Relaxed structures from a DFT study of these cases:
- the reaction C3H9Si* + H2O → C3H10OSi + H* at a full inhibitor layer of (dimethylamino)trimethylsilane (bound by SiMe3(NMe2) + H* → SiC3H9* + C2H7N; 2.5 per nm²) on amorphous HfO2 with 6.7 OH per nm²
- the reaction C3H9OSi* + H2O → C3H10OSi + OH* at a full inhibitor layer of (dimethylamino)trimethylsilane (bound by SiMe3(NMe2) + H* → SiC3H9* + C2H7N; 2.5 per nm²) on amorphous HfO2 with 6.7 OH per nm²
- H2O adsorbed on a full inhibitor layer of (dimethylamino)trimethylsilane (bound by SiMe3(NMe2) + H* → SiC3H9* + C2H7N; 2.5 per nm²) on amorphous HfO2 with 6.7 OH per nm²

They can include metastable forms and reference structures, such as a clean host or a free molecule. Learned potentials proposed many of the starting structures, and made any amorphous part.

A slab (C9H40Hf28O64Si3), relaxed in r2SCAN+rVV10 with the first 49 atoms held:
144
Lattice="11.0452 0 0 -0.3012 10.8186 0 0 0 32.5" pbc="T T F"
H 3.936 6.808 6
O 4.147 7.473 6.655
H 0.503 1.544 7.021
H 2.618 3.776 7.005
O 1.034 0.885 7.479
O 1.971 3.436 7.627
H 6.892 8.544 7.691
O 1.544 9.102 7.869
O 9.528 8.735 8.066
Hf 3.057 7.979 8.209
H 4.377 10.627 8.22
O 2.018 6.307 8.3
O 4.565 9.685 8.312
O 6.901 8.257 8.61
Hf -0.088 9.996 8.559
O 10.165 4.413 8.75
Hf 2.333 1.742 8.914
O 4.261 1.958 8.916
Hf 1.026 4.792 8.981
H 6.879 6.044 8.958
O 9.872 0.572 9.287
O 6.962 5.309 9.578
O 7.571 2.533 9.751
Hf 8.725 8.243 9.782
O 1.72 0.124 9.932
Hf 5.617 9.168 10.042
O 1.548 3.061 10.13
Hf 8.717 4.309 10.109
O 3.958 7.954 10.117
Hf 5.618 2.347 10.356
O 9.403 6.454 10.389
O 10.53 9.066 10.431
O 5.564 0.263 10.567
Hf 8.797 1.012 10.78
O 7.66 9.826 10.836
O 0.983 5.385 10.872
O 5.046 4.194 10.951
O 6.887 7.56 10.973
O 9.74 2.813 11.216
Hf 6.206 5.764 11.69
O 1.466 8.172 11.661
Hf 0.733 10.249 11.7
Hf -0.152 6.857 11.828
Hf 0.517 3.438 11.92
O 7.726 4.499 11.956
O 4.279 2.079 12.061
O 6.846 1.814 12.203
Hf 3.387 7.977 12.179
O 5.192 9.052 12.168
O 9.981 0.188 12.252
O 1.012 1.499 12.348
O 4.17 6.127 12.351
Hf 5.189 0.304 12.639
O 10.279 5.048 12.594
O 2.786 10.184 12.585
Hf 4.034 3.953 12.799
O 9.406 8.118 12.794
Hf 7.377 8.656 12.767
O 2.067 4.03 13.15
O 6.767 6.858 13.454
O 6.717 10.449 13.491
Hf 7.48 3.171 13.585
O 5.79 4.307 13.601
O 0.444 9.918 13.727
O 0.397 6.888 13.909
Hf 10.785 1.078 13.981
O -0.058 3.164 14.2
O 8.856 1.76 14.277
O 3.06 8.09 14.282
O 4.514 0.001 14.56
Hf 10.204 5.172 14.578
Hf 10.13 8.617 14.742
O 3.847 2.787 14.813
O 8.268 4.709 14.842
Hf 2.237 10.104 14.76
O 7.945 8.77 14.902
O 6.504 1.886 14.974
H 5.714 4.876 14.979
Hf 7.907 0.17 15.141
O 1.561 1.233 15.075
Hf 1.856 3.363 15.101
H 4.69 7.971 15.104
O 3.187 5.228 15.177
Hf 1.87 6.816 15.393
O 9.62 10.554 15.381
Hf 7.408 6.686 15.482
O 9.481 6.856 15.57
O 5.438 7.989 15.744
O 0.73 5.046 15.817
Hf 4.826 1.478 15.909
O 5.814 5.292 15.905
O 0.998 8.657 15.856
H 5.517 8.908 16.037
O 3.102 10.813 16.692
O 6.632 0.079 16.799
Hf 4.146 4.872 16.965
H 0.053 1.433 17.203
H 10.361 3.053 17.213
O 2.518 3.434 17.162
O 2.858 6.598 17.247
H 2.778 0.153 17.405
O 5.086 2.949 17.434
O 7.389 6.875 17.447
C 10.946 2.338 17.798
H 5.974 3.089 17.778
H 6.63 6.611 17.977
H 2.903 7.133 18.042
H 8.408 8.791 18.024
H 9.18 10.398 17.99
Si 1.506 3.056 18.434
Si 6.727 10.572 18.391
C 8.411 9.788 18.472
H 5.348 8.529 18.559
H 10.338 2.059 18.666
O 4.835 5.515 18.722
H 0.624 5.323 18.77
H 7.709 2.109 18.862
H 4.416 9.971 18.987
C 5.391 9.485 19.088
H 2.068 0.745 19.207
C 7.076 1.36 19.35
C 1.158 4.606 19.397
C 2.345 1.762 19.501
H 6.079 1.781 19.49
H 3.432 1.851 19.456
H 8.702 9.672 19.522
H 2.08 5.079 19.738
H 5.559 9.281 20.147
H 7.54 5.623 20.24
H 7.022 7.297 20.171
H 7.498 1.187 20.344
H 0.546 4.395 20.278
Si 5.068 5.733 20.33
H 3.686 7.825 20.374
H 2.046 1.867 20.547
C 6.81 6.333 20.638
H 5.573 3.374 20.947
C 3.823 6.957 21.02
H 3.84 3.698 21.069
C 4.832 4.12 21.244
H 2.846 6.498 21.182
H 6.989 6.431 21.712
H 4.165 7.332 21.989
H 4.937 4.276 22.321

A slab (C9H40Hf28O64Si3), relaxed in r2SCAN+rVV10 with the first 49 atoms held:
144
Lattice="11.0452 0 0 -0.3012 10.8186 0 0 0 32.5" pbc="T T F"
H 3.936 6.808 6
O 4.147 7.473 6.655
H 0.503 1.544 7.021
H 2.618 3.776 7.005
O 1.034 0.885 7.479
O 1.971 3.436 7.627
H 6.892 8.544 7.691
O 1.544 9.102 7.869
O 9.528 8.735 8.066
Hf 3.057 7.979 8.209
H 4.377 10.627 8.22
O 2.018 6.307 8.3
O 4.565 9.685 8.312
O 6.901 8.257 8.61
Hf -0.088 9.996 8.559
O 10.165 4.413 8.75
Hf 2.333 1.742 8.914
O 4.261 1.958 8.916
Hf 1.026 4.792 8.981
H 6.879 6.044 8.958
O 9.872 0.572 9.287
O 6.962 5.309 9.578
O 7.571 2.533 9.751
Hf 8.725 8.243 9.782
O 1.72 0.124 9.932
Hf 5.617 9.168 10.042
O 1.548 3.061 10.13
Hf 8.717 4.309 10.109
O 3.958 7.954 10.117
Hf 5.618 2.347 10.356
O 9.403 6.454 10.389
O 10.53 9.066 10.431
O 5.564 0.263 10.567
Hf 8.797 1.012 10.78
O 7.66 9.826 10.836
O 0.983 5.385 10.872
O 5.046 4.194 10.951
O 6.887 7.56 10.973
O 9.74 2.813 11.216
Hf 6.206 5.764 11.69
O 1.466 8.172 11.661
Hf 0.733 10.249 11.7
Hf -0.152 6.857 11.828
Hf 0.517 3.438 11.92
O 7.726 4.499 11.956
O 4.279 2.079 12.061
O 6.846 1.814 12.203
Hf 3.387 7.977 12.179
O 5.192 9.052 12.168
O 9.977 0.188 12.256
O 1.009 1.499 12.351
O 4.173 6.128 12.354
Hf 5.187 0.304 12.641
O 10.278 5.047 12.593
O 2.783 10.184 12.583
Hf 4.035 3.951 12.806
O 9.408 8.116 12.791
Hf 7.379 8.661 12.764
O 2.066 4.034 13.15
O 6.775 6.86 13.45
O 6.719 10.452 13.486
Hf 7.474 3.169 13.584
O 5.789 4.308 13.615
O 0.44 9.916 13.727
O 0.392 6.886 13.911
Hf 10.783 1.078 13.985
O -0.059 3.167 14.203
O 8.855 1.764 14.286
O 3.06 8.086 14.28
Hf 10.203 5.172 14.576
O 4.212 10.801 14.56
Hf 10.127 8.614 14.737
O 3.838 2.771 14.802
O 8.263 4.715 14.847
Hf 2.232 10.099 14.761
O 7.947 8.771 14.889
O 6.495 1.876 14.959
H 5.709 4.863 15.032
Hf 7.904 0.169 15.14
O 1.555 1.23 15.077
Hf 1.857 3.363 15.103
H 4.693 7.96 15.108
O 3.184 5.214 15.192
Hf 1.878 6.809 15.392
O 9.617 10.551 15.382
Hf 7.392 6.676 15.473
O 9.471 6.851 15.58
O 5.451 7.976 15.734
O 0.724 5.051 15.822
Hf 4.821 1.468 15.903
O 5.818 5.288 15.948
O 0.993 8.651 15.854
H 5.523 8.887 16.051
O 3.089 10.813 16.692
O 6.617 0.083 16.794
Hf 4.134 4.864 17.006
H 10.381 2.994 17.149
O 2.503 3.44 17.166
O 2.899 6.638 17.228
H 0.082 1.388 17.274
H 2.747 0.178 17.383
O 5.084 2.928 17.415
O 7.372 6.986 17.445
C 10.95 2.328 17.804
H 5.954 3.058 17.806
H 8.57 9.068 17.76
H 8.191 6.949 17.943
H 2.919 7.154 18.037
H 9.157 10.668 18.242
Si 1.48 3.111 18.442
Si 6.673 10.529 18.384
H 5.544 8.34 18.491
C 8.423 9.89 18.462
H 0.542 5.372 18.647
H 10.311 2.108 18.667
H 4.408 9.68 18.785
O 4.582 5.315 18.87
H 7.526 2.06 19.022
C 5.416 9.306 18.987
H 2.248 0.868 19.245
C 1.06 4.691 19.327
C 6.891 1.264 19.426
H 5.873 1.644 19.524
H 8.634 9.507 19.466
C 2.336 1.904 19.584
H 3.397 2.143 19.674
H 1.956 5.195 19.692
H 6.915 7.064 19.982
H 5.513 9.152 20.064
H 0.409 4.496 20.184
H 7.38 5.389 20.253
H 7.258 1.047 20.433
Si 4.932 5.642 20.432
H 3.638 7.786 20.395
H 1.899 1.939 20.586
C 6.711 6.185 20.594
H 5.32 3.285 21.149
C 3.767 6.957 21.093
H 2.78 6.542 21.31
H 3.651 3.772 21.466
C 4.689 4.112 21.482
H 6.96 6.41 21.635
H 4.15 7.38 22.026
H 4.949 4.325 22.522

A slab (C9H38Hf28O63Si3), relaxed in r2SCAN+rVV10 with the first 49 atoms held:
141
Lattice="11.0452 0 0 -0.3012 10.8186 0 0 0 32.5" pbc="T T F"
H 3.936 6.808 6
O 4.147 7.473 6.655
H 0.503 1.544 7.021
H 2.618 3.776 7.005
O 1.034 0.885 7.479
O 1.971 3.436 7.627
H 6.892 8.544 7.691
O 1.544 9.102 7.869
O 9.528 8.735 8.066
Hf 3.057 7.979 8.209
H 4.377 10.627 8.22
O 2.018 6.307 8.3
O 4.565 9.685 8.312
O 6.901 8.257 8.61
Hf -0.088 9.996 8.559
O 10.165 4.413 8.75
Hf 2.333 1.742 8.914
O 4.261 1.958 8.916
Hf 1.026 4.792 8.981
H 6.879 6.044 8.958
O 9.872 0.572 9.287
O 6.962 5.309 9.578
O 7.571 2.533 9.751
Hf 8.725 8.243 9.782
O 1.72 0.124 9.932
Hf 5.617 9.168 10.042
O 1.548 3.061 10.13
Hf 8.717 4.309 10.109
O 3.958 7.954 10.117
Hf 5.618 2.347 10.356
O 9.403 6.454 10.389
O 10.53 9.066 10.431
O 5.564 0.263 10.567
Hf 8.797 1.012 10.78
O 7.66 9.826 10.836
O 0.983 5.385 10.872
O 5.046 4.194 10.951
O 6.887 7.56 10.973
O 9.74 2.813 11.216
Hf 6.206 5.764 11.69
O 1.466 8.172 11.661
Hf 0.733 10.249 11.7
Hf -0.152 6.857 11.828
Hf 0.517 3.438 11.92
O 7.726 4.499 11.956
O 4.279 2.079 12.061
O 6.846 1.814 12.203
Hf 3.387 7.977 12.179
O 5.192 9.052 12.168
O 9.968 0.188 12.262
O 4.173 6.125 12.349
O 0.999 1.496 12.354
Hf 5.183 0.307 12.647
O 10.279 5.044 12.592
O 2.783 10.198 12.574
Hf 4.035 3.952 12.81
O 9.4 8.107 12.809
Hf 7.372 8.672 12.763
O 2.064 4.032 13.15
O 6.749 6.875 13.472
O 6.725 10.456 13.481
Hf 7.469 3.158 13.581
O 5.796 4.324 13.611
O 0.438 9.913 13.73
O 0.393 6.873 13.91
Hf 10.777 1.073 13.993
O -0.06 3.163 14.201
O 2.994 8.101 14.242
O 8.848 1.759 14.32
Hf 10.243 5.155 14.576
O 4.211 10.802 14.561
Hf 10.143 8.613 14.748
O 3.837 2.765 14.779
Hf 2.249 10.081 14.751
O 6.463 1.865 14.897
O 8.293 4.703 14.851
O 7.901 8.738 14.905
H 5.666 4.988 14.974
O 1.54 1.232 15.081
Hf 1.867 3.352 15.104
Hf 7.878 0.167 15.154
O 3.189 5.206 15.182
Hf 7.482 6.637 15.408
Hf 1.903 6.82 15.374
O 9.593 10.528 15.382
O 9.512 6.841 15.613
O 0.748 5.038 15.828
Hf 4.817 1.472 15.901
O 5.786 5.434 15.882
O 0.977 8.642 15.862
O 3.36 0.03 16.687
O 6.643 0.244 16.839
Hf 4.158 4.898 16.988
H 10.481 2.856 17.164
O 2.557 3.438 17.16
O 2.961 6.689 17.195
H 2.672 0.257 17.319
O 5.164 2.995 17.343
O 7.093 7.144 17.289
H 0.206 1.278 17.391
H 6.041 3.1 17.724
H 8.638 9.302 17.675
H 7.731 7.62 17.822
C 0.015 2.244 17.865
H 2.96 7.208 18.001
H 5.373 8.479 18.372
Si 6.615 10.605 18.415
Si 1.562 3.112 18.46
C 8.353 9.911 18.536
H 0.523 5.334 18.593
H 9.089 10.717 18.597
H 10.418 2.073 18.735
H 4.312 9.852 18.752
O 4.572 5.312 18.873
C 5.296 9.412 18.936
H 7.553 2.073 19.18
H 2.58 0.969 19.272
C 1.074 4.701 19.292
H 8.466 9.299 19.436
C 6.855 1.298 19.514
H 5.853 1.73 19.561
C 2.499 1.999 19.63
H 1.948 5.256 19.636
H 3.512 2.379 19.774
H 6.821 7.243 19.916
H 5.377 9.185 20.001
H 7.384 5.594 20.144
H 0.434 4.507 20.157
H 3.528 7.797 20.321
Si 4.931 5.718 20.414
H 7.143 1.029 20.535
C 6.686 6.347 20.52
H 2.015 1.958 20.609
C 3.721 7.006 21.048
H 5.428 3.409 21.221
H 2.764 6.553 21.315
C 4.781 4.23 21.539
H 3.757 3.856 21.583
H 6.959 6.576 21.554
H 4.111 7.489 21.949
H 5.075 4.504 22.556

A slab (C6H30Hf28O63Si2), relaxed in r2SCAN+rVV10 with the first 49 atoms held:
129
Lattice="11.0452 0 0 -0.3012 10.8186 0 0 0 32.5" pbc="T T F"
H 3.936 6.808 6
O 4.147 7.473 6.655
H 0.503 1.544 7.021
H 2.618 3.776 7.005
O 1.034 0.885 7.479
O 1.971 3.436 7.627
H 6.892 8.544 7.691
O 1.544 9.102 7.869
O 9.528 8.735 8.066
Hf 3.057 7.979 8.209
H 4.377 10.627 8.22
O 2.018 6.307 8.3
O 4.565 9.685 8.312
O 6.901 8.257 8.61
Hf -0.088 9.996 8.559
O 10.165 4.413 8.75
Hf 2.333 1.742 8.914
O 4.261 1.958 8.916
Hf 1.026 4.792 8.981
H 6.879 6.044 8.958
O 9.872 0.572 9.287
O 6.962 5.309 9.578
O 7.571 2.533 9.751
Hf 8.725 8.243 9.782
O 1.72 0.124 9.932
Hf 5.617 9.168 10.042
O 1.548 3.061 10.13
Hf 8.717 4.309 10.109
O 3.958 7.954 10.117
Hf 5.618 2.347 10.356
O 9.403 6.454 10.389
O 10.53 9.066 10.431
O 5.564 0.263 10.567
Hf 8.797 1.012 10.78
O 7.66 9.826 10.836
O 0.983 5.385 10.872
O 5.046 4.194 10.951
O 6.887 7.56 10.973
O 9.74 2.813 11.216
Hf 6.206 5.764 11.69
O 1.466 8.172 11.661
Hf 0.733 10.249 11.7
Hf -0.152 6.857 11.828
Hf 0.517 3.438 11.92
O 7.726 4.499 11.956
O 4.279 2.079 12.061
O 6.846 1.814 12.203
Hf 3.387 7.977 12.179
O 5.192 9.052 12.168
O 9.964 0.186 12.263
O 4.173 6.125 12.344
O 0.994 1.492 12.352
Hf 5.179 0.305 12.645
O 10.281 5.043 12.587
O 2.785 10.199 12.57
Hf 4.031 3.96 12.807
O 9.4 8.11 12.819
Hf 7.374 8.67 12.764
O 2.063 4.001 13.146
O 6.765 6.868 13.464
O 6.724 10.452 13.492
Hf 7.475 3.153 13.578
O 5.801 4.318 13.588
O 0.439 9.917 13.73
O 0.401 6.872 13.905
Hf 10.777 1.072 13.992
O -0.064 3.163 14.204
O 3.001 8.113 14.247
O 8.848 1.755 14.318
O 4.505 0.008 14.559
Hf 10.252 5.156 14.57
O 3.857 2.796 14.839
O 8.297 4.714 14.836
Hf 10.151 8.615 14.756
Hf 2.251 10.085 14.751
O 6.48 1.874 14.923
H 5.672 5.041 14.87
O 7.888 8.724 14.929
O 1.542 1.238 15.08
Hf 1.867 3.353 15.112
O 3.196 5.229 15.106
Hf 7.874 0.168 15.162
Hf 7.502 6.627 15.403
Hf 1.908 6.816 15.374
O 9.587 10.525 15.382
O 9.532 6.84 15.616
O 0.755 5.038 15.818
O 5.782 5.474 15.789
Hf 4.835 1.465 15.927
O 0.98 8.649 15.858
O 3.364 0.022 16.692
O 6.601 0.203 16.833
Hf 4.189 4.876 16.909
O 2.523 3.485 17.172
O 2.895 6.593 17.216
H 2.682 0.222 17.341
H 10.482 2.828 17.258
O 5.113 2.965 17.401
O 7.188 6.996 17.36
H 0.275 1.286 17.475
H 8.584 9.25 17.666
H 7.862 7.444 17.874
H 5.199 8.409 17.932
C 0.046 2.242 17.955
H 5.886 3.086 17.96
H 3.048 7.151 17.982
H 5.849 6.173 18.36
Si 6.497 10.446 18.385
Si 1.57 3.182 18.501
O 5.074 5.595 18.497
C 8.264 9.838 18.53
H 0.534 5.419 18.608
H 8.956 10.682 18.605
C 5.21 9.152 18.73
H 10.466 2.041 18.831
H 4.224 9.618 18.787
H 2.92 1.22 19.288
C 1.069 4.78 19.313
H 7.309 1.852 19.376
H 8.399 9.227 19.427
C 6.605 1.042 19.591
H 5.594 1.452 19.594
C 2.573 2.168 19.706
H 1.939 5.332 19.679
H 5.403 8.627 19.669
H 3.458 2.73 20.015
H 0.417 4.586 20.168
H 6.817 0.696 20.606
H 1.994 1.94 20.605

A slab (C6H30Hf28O63Si2), relaxed in r2SCAN+rVV10 with the first 49 atoms held:
129
Lattice="11.0452 0 0 -0.3012 10.8186 0 0 0 32.5" pbc="T T F"
H 3.936 6.808 6
O 4.146 7.474 6.655
H 0.503 1.544 7.021
H 2.618 3.776 7.005
O 1.034 0.885 7.479
O 1.971 3.436 7.627
H 6.892 8.544 7.691
O 1.544 9.102 7.87
O 9.528 8.735 8.066
Hf 3.057 7.979 8.209
H 4.377 10.627 8.22
O 2.018 6.307 8.3
O 4.565 9.685 8.312
O 6.901 8.256 8.61
Hf -0.088 9.996 8.558
O 10.165 4.413 8.75
Hf 2.333 1.742 8.914
O 4.261 1.958 8.916
Hf 1.026 4.792 8.981
H 6.879 6.044 8.958
O 9.872 0.572 9.287
O 6.962 5.309 9.578
O 7.57 2.533 9.751
Hf 8.725 8.243 9.782
O 1.72 0.124 9.932
Hf 5.617 9.168 10.042
O 1.548 3.061 10.13
Hf 8.717 4.309 10.109
O 3.958 7.954 10.117
Hf 5.618 2.347 10.356
O 9.403 6.454 10.39
O 10.53 9.066 10.431
O 5.564 0.263 10.567
Hf 8.797 1.012 10.78
O 7.66 9.826 10.836
O 0.983 5.385 10.872
O 5.046 4.194 10.951
O 6.887 7.56 10.973
O 9.74 2.813 11.216
Hf 6.206 5.764 11.69
O 1.466 8.172 11.661
Hf 0.732 10.249 11.7
Hf -0.152 6.857 11.828
Hf 0.517 3.438 11.92
O 7.726 4.499 11.956
O 4.279 2.08 12.061
O 6.846 1.814 12.203
Hf 3.387 7.977 12.179
O 5.192 9.052 12.168
O 9.965 0.185 12.261
O 4.168 6.122 12.345
O 0.995 1.493 12.352
Hf 5.182 0.305 12.645
O 10.281 5.042 12.586
O 2.785 10.198 12.57
Hf 4.033 3.959 12.802
O 9.399 8.109 12.814
Hf 7.372 8.67 12.766
O 2.066 4.002 13.153
O 6.746 6.874 13.469
O 6.719 10.452 13.498
Hf 7.481 3.15 13.582
O 5.801 4.31 13.588
O 0.439 9.916 13.732
O 0.4 6.874 13.898
Hf 10.774 1.069 13.991
O -0.067 3.159 14.201
O 3.001 8.114 14.243
O 8.846 1.746 14.316
O 4.498 0.021 14.558
Hf 10.244 5.155 14.569
O 8.296 4.704 14.836
Hf 10.142 8.617 14.758
Hf 2.25 10.089 14.751
O 6.483 1.874 14.931
O 3.861 2.81 14.864
H 5.713 4.962 14.889
O 7.899 8.734 14.914
O 1.543 1.238 15.082
Hf 1.861 3.347 15.113
O 3.193 5.236 15.126
Hf 7.875 0.158 15.171
Hf 7.496 6.645 15.411
Hf 1.895 6.826 15.36
O 9.592 10.528 15.386
O 9.531 6.839 15.6
O 0.753 5.039 15.814
O 5.811 5.4 15.812
Hf 4.842 1.462 15.936
O 0.983 8.647 15.862
O 3.367 0.016 16.697
O 6.593 0.191 16.838
Hf 4.18 4.872 16.884
O 2.52 3.494 17.169
O 2.94 6.637 17.188
H 2.687 0.21 17.349
H 10.475 2.848 17.289
O 7.121 7.147 17.279
O 5.111 2.978 17.407
H 0.291 1.315 17.468
H 6.532 6.612 17.829
C 0.053 2.257 17.968
H 5.87 3.065 17.989
H 2.939 7.217 17.951
H 5.166 8.476 18.018
H 8.393 8.911 17.954
H 9.005 10.569 18.208
Si 6.532 10.473 18.402
Si 1.574 3.206 18.505
C 8.271 9.826 18.535
H 0.543 5.448 18.588
O 4.954 5.499 18.615
H 10.485 2.026 18.845
C 5.225 9.209 18.824
H 4.249 9.685 18.945
H 4.796 6.271 19.16
H 2.94 1.261 19.298
H 7.35 1.92 19.31
C 1.075 4.813 19.3
C 6.656 1.112 19.565
H 5.641 1.515 19.584
H 8.5 9.581 19.577
C 2.583 2.206 19.717
H 1.948 5.36 19.665
H 5.483 8.693 19.754
H 3.464 2.777 20.024
H 0.418 4.633 20.156
H 6.897 0.8 20.585
H 2.004 1.974 20.614

A slab (C9H40Hf28O64Si3), relaxed in r2SCAN+rVV10 with the first 49 atoms held:
144
Lattice="11.0452 0 0 -0.3012 10.8186 0 0 0 32.5" pbc="T T F"
H 3.936 6.808 6
O 4.147 7.473 6.655
H 0.503 1.544 7.021
H 2.618 3.776 7.005
O 1.034 0.885 7.479
O 1.971 3.436 7.627
H 6.892 8.544 7.691
O 1.544 9.102 7.869
O 9.528 8.735 8.066
Hf 3.057 7.979 8.209
H 4.377 10.627 8.22
O 2.018 6.307 8.3
O 4.565 9.685 8.312
O 6.901 8.257 8.61
Hf -0.088 9.996 8.559
O 10.165 4.413 8.75
Hf 2.333 1.742 8.914
O 4.261 1.958 8.916
Hf 1.026 4.792 8.981
H 6.879 6.044 8.958
O 9.872 0.572 9.287
O 6.962 5.309 9.578
O 7.571 2.533 9.751
Hf 8.725 8.243 9.782
O 1.72 0.124 9.932
Hf 5.617 9.168 10.042
O 1.548 3.061 10.13
Hf 8.717 4.309 10.109
O 3.958 7.954 10.117
Hf 5.618 2.347 10.356
O 9.403 6.454 10.389
O 10.53 9.066 10.431
O 5.564 0.263 10.567
Hf 8.797 1.012 10.78
O 7.66 9.826 10.836
O 0.983 5.385 10.872
O 5.046 4.194 10.951
O 6.887 7.56 10.973
O 9.74 2.813 11.216
Hf 6.206 5.764 11.69
O 1.466 8.172 11.661
Hf 0.733 10.249 11.7
Hf -0.152 6.857 11.828
Hf 0.517 3.438 11.92
O 7.726 4.499 11.956
O 4.279 2.079 12.061
O 6.846 1.814 12.203
Hf 3.387 7.977 12.179
O 5.192 9.052 12.168
O 9.969 0.188 12.258
O 0.999 1.494 12.348
O 4.174 6.128 12.349
Hf 5.177 0.304 12.649
O 10.273 5.045 12.59
O 2.788 10.199 12.573
Hf 4.034 3.951 12.809
O 9.401 8.116 12.823
Hf 7.373 8.669 12.765
O 2.063 4.027 13.144
O 6.773 6.863 13.465
O 6.724 10.454 13.493
Hf 7.468 3.155 13.569
O 5.801 4.332 13.597
O 0.444 9.915 13.729
O 0.407 6.867 13.901
Hf 10.774 1.073 13.986
O -0.059 3.16 14.19
O 3.003 8.109 14.248
O 8.848 1.766 14.319
O 4.508 0.02 14.561
Hf 10.253 5.153 14.574
O 3.843 2.776 14.776
Hf 10.156 8.624 14.762
Hf 2.259 10.097 14.752
O 6.476 1.889 14.916
O 8.294 4.687 14.893
H 5.638 5.085 14.89
O 7.876 8.729 14.938
O 1.541 1.23 15.071
Hf 1.87 3.343 15.098
Hf 7.87 0.177 15.166
O 3.188 5.212 15.155
Hf 7.506 6.67 15.419
Hf 1.901 6.823 15.369
O 9.586 10.528 15.368
O 9.536 6.839 15.592
O 0.755 5.029 15.817
O 5.747 5.524 15.803
Hf 4.831 1.497 15.932
O 0.98 8.647 15.86
O 3.377 0.04 16.688
H 7.983 3.964 16.658
O 6.611 0.23 16.825
Hf 4.174 4.891 16.934
H 10.452 2.944 17.158
O 2.574 3.418 17.153
O 2.891 6.625 17.217
H 0.157 1.335 17.274
O 5.207 3.054 17.32
H 2.724 0.222 17.37
O 7.295 6.916 17.379
H 6.154 3.263 17.531
O 7.78 3.897 17.611
C -0.016 2.275 17.803
H 7.7 4.831 17.868
H 6.489 6.706 17.867
H 8.373 8.868 17.933
H 2.926 7.159 18.013
H 9.076 10.501 18.084
H 5.228 8.503 18.22
Si 1.565 3.044 18.433
Si 6.609 10.557 18.396
C 8.316 9.816 18.472
H 10.388 2.061 18.665
H 0.644 5.303 18.707
O 4.89 5.582 18.665
C 5.27 9.366 18.888
H 4.297 9.864 18.856
H 7.556 1.986 19.242
H 2.18 0.764 19.27
C 1.184 4.61 19.357
C 6.835 1.216 19.526
H 5.844 1.674 19.511
C 2.436 1.796 19.528
H 3.521 1.904 19.472
H 8.574 9.609 19.516
H 2.094 5.109 19.698
H 5.434 9.007 19.906
H 7.086 7.331 20.051
H 0.566 4.409 20.235
H 7.599 5.665 20.268
Si 5.128 5.77 20.279
H 3.574 7.751 20.331
H 7.044 0.91 20.555
H 2.146 1.929 20.574
C 6.859 6.406 20.583
H 5.702 3.418 20.844
H 3.966 3.7 21.02
C 3.844 6.936 21.004
C 4.953 4.141 21.171
H 2.929 6.403 21.27
H 7.011 6.582 21.651
H 4.224 7.393 21.922
H 5.082 4.29 22.247
